Relaxed point defects in SiN3Ga3C (P3m1)

Each is one defect in a periodic cell, named by the atoms that it adds and removes. Nearby atoms may have rearranged, and its site needn't be the most stable one. Unless it was free, the lattice is the bulk crystal's, which may come from another functional.

One N vacancy (C12Ga36N35Si12, net moment 1 μB), relaxed in r2SCAN:
95
Lattice="0 0 10.3164 9.442 5.4513 0 -9.442 5.4513 0" pbc="T T T"
Si 0 0 0.003
N 0 0 1.807
N -4.725 2.728 1.807
N -1.583 2.729 1.802
N 1.583 2.729 1.802
N 4.725 2.728 1.807
N 0 5.446 1.807
N -6.287 5.458 1.802
N -3.147 5.451 1.806
N 3.147 5.451 1.806
N 6.287 5.458 1.802
N -1.571 8.167 1.802
N 1.571 8.167 1.802
Ga -3.151 1.819 2.5
Ga 0 1.821 2.479
Ga 3.151 1.819 2.5
Ga -7.865 4.541 2.479
Ga -4.722 4.545 2.502
Ga -1.575 4.54 2.502
Ga 1.575 4.54 2.502
Ga 4.722 4.545 2.502
Ga 7.865 4.541 2.479
Ga -3.145 7.268 2.502
Ga 0 7.265 2.5
Ga 3.145 7.268 2.502
N -3.15 1.819 4.421
N 0 1.832 4.385
N 3.15 1.819 4.421
N -7.855 4.535 4.385
N -4.723 4.547 4.425
N -1.576 4.539 4.425
N 1.576 4.539 4.425
N 4.723 4.547 4.425
N 7.855 4.535 4.385
N -3.143 7.268 4.425
N 0 7.265 4.421
N 3.143 7.268 4.425
Ga 0 0 5.13
Ga -4.723 2.727 5.107
Ga -1.564 2.712 5.103
Ga 1.564 2.712 5.103
Ga 4.723 2.727 5.107
Ga -6.311 5.449 5.103
Ga 0 5.449 5.107
Ga 6.311 5.449 5.103
Ga -3.147 5.451 5.111
Ga 3.147 5.451 5.111
Ga -1.567 8.193 5.103
Ga 1.567 8.193 5.103
N -4.723 2.727 7.029
N -1.548 2.686 7.032
N 1.548 2.686 7.032
N 4.723 2.727 7.029
N -6.342 5.449 7.032
N 0 5.449 7.029
N 6.342 5.449 7.032
N -3.147 5.451 7.035
N 3.147 5.451 7.035
N -1.552 8.219 7.032
N 1.552 8.219 7.032
Ga -3.146 1.817 7.735
Ga 3.146 1.817 7.735
Ga -4.739 4.545 7.736
Ga -1.566 4.526 7.736
Ga 1.566 4.526 7.736
Ga 4.739 4.545 7.736
Ga -3.137 7.283 7.736
Ga 0 7.27 7.735
Ga 3.137 7.283 7.736
Ga 0 1.729 7.761
Ga -7.945 4.587 7.761
Ga 7.945 4.587 7.761
C -3.15 1.818 9.769
C 0 1.819 9.798
C 3.15 1.818 9.769
C -7.866 4.542 9.798
C -4.722 4.544 9.77
C -1.574 4.542 9.77
C 1.574 4.542 9.77
C 4.722 4.544 9.77
C 7.866 4.542 9.798
C -3.146 7.269 9.77
C 0 7.266 9.769
C 3.146 7.269 9.77
Si -4.723 2.727 10.308
Si -1.579 2.728 10.309
Si 1.579 2.728 10.309
Si 4.723 2.727 10.308
Si 0 5.449 10.308
Si -6.29 5.455 10.309
Si -3.147 5.451 10.306
Si 3.147 5.451 10.306
Si 6.29 5.455 10.309
Si -1.573 8.171 10.309
Si 1.573 8.171 10.309
